Relaxed structures from a DFT study of a free-standing 1.1 nm thick (111) film of Rh (Fm-3m); 5 atomic layers, with 8 N atoms/nm² adsorbed in an ordered layer on the top face

They can include metastable forms, forms that only their symmetry keeps from distorting, and reference structures, such as a clean host or a free molecule. Many lattices were held, and may come from another functional.

A film (1 N and 10 Rh atoms), relaxed in PBEsol:
11
Lattice="4.0353 2.3298 0 -1.3451 2.3298 0 0 0 23.8" pbc="T T F"
Rh 1.401 0.855 7.632
Rh 2.741 3.181 7.632
Rh 0.051 0.075 9.765
Rh 1.401 2.408 9.759
Rh 0.059 1.633 11.912
Rh 2.743 1.63 11.933
Rh 1.389 0.848 14.06
Rh 2.745 3.184 14.115
Rh 0.04 0.069 16.312
Rh 1.421 2.419 16.361
N 1.312 0.803 17.425

A film (1 N and 10 Rh atoms), relaxed in r2SCAN:
11
Lattice="4.0353 2.3298 0 -1.3451 2.3298 0 0 0 23.8" pbc="T T F"
Rh 1.402 0.856 7.574
Rh 2.742 3.182 7.58
Rh 0.052 0.076 9.738
Rh 1.401 2.408 9.726
Rh 0.058 1.633 11.899
Rh 2.742 1.629 11.923
Rh 1.386 0.846 14.071
Rh 2.739 3.181 14.137
Rh 0.044 0.071 16.358
Rh 1.426 2.422 16.416
N 1.309 0.802 17.484

A film (1 N and 10 Rh atoms, net moment 0.8 μB), relaxed in r2SCAN:
11
Lattice="4.0353 2.3298 0 -1.3451 2.3298 0 0 0 23.8" pbc="T T F"
Rh 1.402 0.855 7.571
Rh 2.742 3.182 7.578
Rh 0.052 0.076 9.736
Rh 1.401 2.408 9.729
Rh 0.058 1.633 11.901
Rh 2.743 1.629 11.926
Rh 1.386 0.846 14.072
Rh 2.739 3.18 14.136
Rh 0.045 0.072 16.357
Rh 1.426 2.422 16.416
N 1.309 0.802 17.484

A film (1 N and 10 Rh atoms), relaxed in PBEsol:
11
Lattice="4.0353 2.3298 0 -1.3451 2.3298 0 0 0 23.8" pbc="T T F"
Rh 1.345 0.832 7.603
Rh 2.697 3.166 7.606
Rh 0.006 0.059 9.742
Rh 1.35 2.388 9.731
Rh 0.012 1.615 11.899
Rh 2.704 1.617 11.89
Rh 2.703 3.169 14.039
Rh 1.362 0.842 14.071
Rh 3.977 2.352 16.288
Rh 1.248 2.329 16.395
N 2.73 1.631 17.434

A film (1 N and 10 Rh atoms), relaxed in r2SCAN:
11
Lattice="4.0353 2.3298 0 -1.3451 2.3298 0 0 0 23.8" pbc="T T F"
Rh 1.356 0.839 7.549
Rh 2.708 3.172 7.554
Rh 0.018 0.066 9.714
Rh 1.359 2.393 9.699
Rh 0.027 1.624 11.892
Rh 2.719 1.625 11.876
Rh 2.707 3.172 14.045
Rh 1.369 0.846 14.094
Rh 3.944 2.332 16.321
Rh 1.209 2.306 16.462
N 2.717 1.624 17.492
